Relaxed structures from a DFT study of Al on Zr's site next to interstitial H in ZrO2 (P21/c)

They can include metastable forms, forms that only their symmetry keeps from distorting, and reference structures, such as a clean host or a free molecule. Many lattices were held, and may come from another functional. Learned potentials proposed many of the starting structures, and made any amorphous part.

A supercell with the defect (1 Al, 1 H, 48 O and 23 Zr atoms, charge -2), relaxed in r2SCAN:
73
Lattice="-6.0151 5.2249 5.2704 -6.0151 -5.2249 5.2704 3.43 0 10.5114" pbc="T T T"
O -3.53 0.916 3.406
Zr -1.816 -0.183 3.722
Zr -4.679 -2.818 4.148
Zr -4.705 2.43 4.133
O -2.975 -1.684 4.481
O -1.089 1.273 5.128
O -0.642 -1.273 5.393
O -5.761 -1.247 5.398
O -5.81 3.937 5.448
O -3.92 -3.489 6.071
O -3.894 1.717 6.053
Zr -2.201 -2.369 6.394
Zr -2.166 2.817 6.379
Zr 0.162 0.159 6.778
Zr -5.087 0.25 6.806
O -3.371 -0.875 7.127
O -6.688 -3.862 7.761
O -1.486 1.295 7.768
O -6.677 1.362 7.776
O -1.018 -1.353 8.027
O -6.204 -1.324 8.019
O -6.26 3.907 8.042
O 1.013 1.016 8.506
O -4.349 -4.345 8.677
O -4.342 0.913 8.695
O -9.448 0.959 8.709
Zr -7.795 -0.211 9.008
Zr -2.553 -0.164 9.051
Zr -5.526 -2.828 9.4
Zr -5.575 2.393 9.429
Zr -0.412 2.273 9.488
O -8.935 -1.729 9.743
O -3.831 -1.704 9.714
O -3.892 3.505 9.757
H -0.546 0.345 9.857
O -7.14 1.27 10.414
O -2.269 1.418 10.492
O -6.619 -1.267 10.675
O -1.577 -1.342 10.7
O -4.749 -3.555 11.24
O -4.827 1.756 11.349
O 0.341 1.83 11.392
Al -3.248 2.744 11.409
Zr -3.1 -2.388 11.653
Zr -0.914 0.311 11.965
Zr -11.126 0.22 12.063
Zr -5.979 0.252 12.062
O 0.849 -0.847 12.324
O -4.119 4.206 12.323
O -9.421 -0.921 12.371
O -4.277 -0.881 12.364
O -2.345 -3.837 13.014
O -7.567 1.34 13.047
O -2.441 1.523 12.992
O -7.1 -1.386 13.327
O -1.942 -1.28 13.291
O -1.735 4.071 13.47
O -5.24 0.884 13.977
Zr -3.453 4.964 14.221
Zr -8.654 -0.287 14.316
Zr -3.497 -0.185 14.265
Zr -6.427 2.379 14.706
O -4.684 -1.71 14.994
O -4.715 3.526 14.994
O -2.804 -3.954 15.65
O -7.986 1.225 15.664
O -2.83 1.284 15.663
O -7.62 -1.344 16.005
O -5.664 1.72 16.591
Zr -3.908 -2.352 16.876
Zr -3.977 2.861 16.905
Zr -6.887 0.159 17.309
O -5.089 -0.847 17.608

A supercell with the defect (1 Al, 1 H, 48 O and 23 Zr atoms, charge -2), relaxed in HSE06:
73
Lattice="-6.0151 5.2249 5.2704 -6.0151 -5.2249 5.2704 3.43 0 10.5114" pbc="T T T"
O -3.469 0.943 3.404
Zr -1.805 -0.184 3.726
Zr -4.672 -2.828 4.156
Zr -4.702 2.405 4.156
O -2.98 -1.674 4.5
O -1.067 1.279 5.131
O -0.651 -1.269 5.399
O -5.777 -1.25 5.412
O -5.818 3.94 5.447
O -3.915 -3.49 6.063
O -3.887 1.706 6.053
Zr -2.207 -2.358 6.397
Zr -2.172 2.833 6.377
Zr -5.087 0.248 6.828
Zr 0.151 0.178 6.782
O -3.375 -0.879 7.151
O -6.674 -3.861 7.755
O -1.493 1.312 7.765
O -6.679 1.363 7.788
O -6.217 -1.32 8.031
O -1.029 -1.348 8.036
O -6.265 3.908 8.037
O 0.999 0.994 8.51
O -4.335 -4.31 8.654
O -4.341 0.931 8.695
O -9.454 0.952 8.701
Zr -7.801 -0.218 9.016
Zr -2.547 -0.147 9.065
Zr -5.515 -2.819 9.408
Zr -5.596 2.393 9.419
Zr -0.424 2.272 9.488
O -3.831 -1.685 9.74
O -3.923 3.549 9.696
O -8.941 -1.721 9.76
H -0.622 0.354 9.788
O -7.132 1.271 10.414
O -2.264 1.458 10.535
O -6.624 -1.258 10.683
O -1.578 -1.323 10.72
O -4.739 -3.555 11.239
O -4.817 1.779 11.326
Al -3.282 2.849 11.287
O 0.343 1.789 11.366
Zr -3.094 -2.387 11.654
Zr -0.907 0.304 12.007
Zr -11.127 0.229 12.059
Zr -5.949 0.267 12.061
O -4.127 4.224 12.306
O -9.419 -0.903 12.362
O -4.272 -0.885 12.381
O 0.841 -0.869 12.352
O -2.343 -3.864 13.008
O -7.544 1.346 13.039
O -2.387 1.365 13.114
O -7.111 -1.375 13.324
O -1.948 -1.327 13.308
O -1.755 4.024 13.455
O -5.227 0.896 13.968
Zr -3.448 4.957 14.209
Zr -8.645 -0.25 14.282
Zr -3.48 -0.184 14.273
Zr -6.415 2.383 14.709
O -4.7 -1.718 15.012
O -4.713 3.533 15.004
O -2.793 -3.96 15.642
O -7.971 1.246 15.654
O -2.827 1.281 15.703
O -7.66 -1.309 15.987
O -5.657 1.709 16.583
Zr -3.924 -2.355 16.869
Zr -3.977 2.862 16.902
Zr -6.886 0.159 17.317
O -5.105 -0.869 17.627

A supercell with the defect (1 Al, 1 H, 48 O and 23 Zr atoms, charge -2), relaxed in PBEsol:
73
Lattice="-6.0151 5.2249 5.2704 -6.0151 -5.2249 5.2704 3.43 0 10.5114" pbc="T T T"
O -3.516 0.922 3.401
Zr -1.81 -0.19 3.724
Zr -4.707 2.42 4.137
Zr -4.68 -2.826 4.152
O -2.98 -1.681 4.488
O -1.083 1.274 5.129
O -0.645 -1.27 5.392
O -5.764 -1.246 5.401
O -5.814 3.94 5.447
O -3.888 1.715 6.05
O -3.915 -3.489 6.069
Zr -2.199 -2.36 6.396
Zr -2.165 2.829 6.378
Zr 0.154 0.17 6.779
Zr -5.087 0.258 6.811
O -3.372 -0.875 7.135
O -6.685 -3.862 7.761
O -1.486 1.3 7.766
O -6.676 1.361 7.776
O -1.018 -1.352 8.029
O -6.206 -1.324 8.02
O -6.261 3.905 8.041
O 1.004 1.004 8.516
O -4.345 -4.338 8.674
O -4.337 0.919 8.695
O -9.449 0.956 8.705
Zr -7.794 -0.218 9.007
Zr -2.544 -0.167 9.053
Zr -5.525 -2.831 9.403
Zr -5.582 2.386 9.426
Zr -0.419 2.271 9.486
O -8.941 -1.726 9.749
O -3.829 -1.701 9.723
O -3.901 3.514 9.747
H -0.57 0.331 9.826
O -7.141 1.27 10.414
O -2.258 1.422 10.499
O -6.622 -1.263 10.675
O -1.571 -1.341 10.703
O -4.747 -3.549 11.244
O -4.83 1.758 11.344
O 0.35 1.811 11.376
Al -3.246 2.764 11.403
Zr -3.099 -2.379 11.655
Zr -0.914 0.313 11.971
Zr -11.129 0.229 12.063
Zr -5.981 0.261 12.062
O 0.846 -0.854 12.334
O -4.13 4.218 12.327
O -9.424 -0.918 12.372
O -4.281 -0.881 12.37
O -2.348 -3.84 13.017
O -7.563 1.344 13.049
O -2.43 1.497 13.007
O -7.104 -1.383 13.326
O -1.943 -1.289 13.293
O -1.742 4.059 13.464
O -5.232 0.89 13.971
Zr -3.453 4.96 14.221
Zr -8.652 -0.286 14.312
Zr -3.493 -0.193 14.266
Zr -6.427 2.372 14.708
O -4.687 -1.712 14.996
O -4.718 3.526 15
O -2.799 -3.955 15.651
O -7.984 1.226 15.666
O -2.825 1.282 15.668
O -7.623 -1.338 16.001
O -5.658 1.712 16.588
Zr -3.907 -2.347 16.874
Zr -3.977 2.866 16.904
Zr -6.891 0.166 17.313
O -5.098 -0.857 17.614

A supercell with the defect (1 Al, 1 H, 48 O and 23 Zr atoms, charge -2), relaxed in RPBE:
73
Lattice="-6.0151 5.2249 5.2704 -6.0151 -5.2249 5.2704 3.43 0 10.5114" pbc="T T T"
O -3.547 0.894 3.428
Zr -1.814 -0.185 3.723
Zr -4.682 -2.821 4.148
Zr -4.709 2.425 4.134
O -2.964 -1.705 4.46
O -1.1 1.269 5.136
O -0.634 -1.27 5.388
O -5.749 -1.243 5.391
O -5.799 3.939 5.442
O -3.934 -3.467 6.093
O -3.904 1.736 6.074
Zr -2.199 -2.365 6.395
Zr -2.162 2.818 6.378
Zr 0.16 0.163 6.78
Zr -5.091 0.254 6.808
O -3.358 -0.854 7.104
O -6.702 -3.86 7.766
O -1.495 1.299 7.775
O -6.69 1.364 7.781
O -1.004 -1.351 8.026
O -6.191 -1.327 8.011
O -6.249 3.905 8.037
O 1.011 1.013 8.519
O -4.36 -4.363 8.693
O -9.46 0.938 8.731
O -4.355 0.895 8.717
Zr -7.791 -0.217 9.008
Zr -2.549 -0.167 9.052
Zr -5.529 -2.833 9.398
Zr -5.58 2.39 9.431
Zr -0.415 2.273 9.493
O -8.922 -1.753 9.718
O -3.816 -1.724 9.689
O -3.887 3.494 9.737
H -0.543 0.343 9.863
O -7.155 1.266 10.421
O -2.277 1.408 10.498
O -6.606 -1.266 10.669
O -1.566 -1.345 10.697
O -4.758 -3.539 11.254
O -4.841 1.771 11.371
O 0.333 1.841 11.41
Al -3.242 2.749 11.425
Zr -3.098 -2.386 11.651
Zr -0.919 0.31 11.963
Zr -11.129 0.224 12.063
Zr -5.985 0.255 12.064
O -9.407 -0.9 12.345
O -4.268 -0.866 12.344
O 0.86 -0.829 12.305
O -4.117 4.223 12.311
O -2.355 -3.837 13.018
O -2.457 1.526 12.995
O -7.581 1.344 13.055
O -7.088 -1.386 13.324
O -1.931 -1.284 13.285
O -1.735 4.056 13.454
O -5.249 0.869 13.997
Zr -3.451 4.961 14.222
Zr -8.65 -0.29 14.313
Zr -3.491 -0.187 14.263
Zr -6.429 2.376 14.708
O -4.677 -1.72 14.978
O -4.708 3.514 14.979
O -2.816 -3.956 15.655
O -7.997 1.219 15.669
O -2.842 1.283 15.669
O -7.611 -1.349 16.002
O -5.676 1.738 16.613
Zr -3.904 -2.349 16.873
Zr -3.975 2.866 16.906
Zr -6.889 0.161 17.307
O -5.077 -0.828 17.586
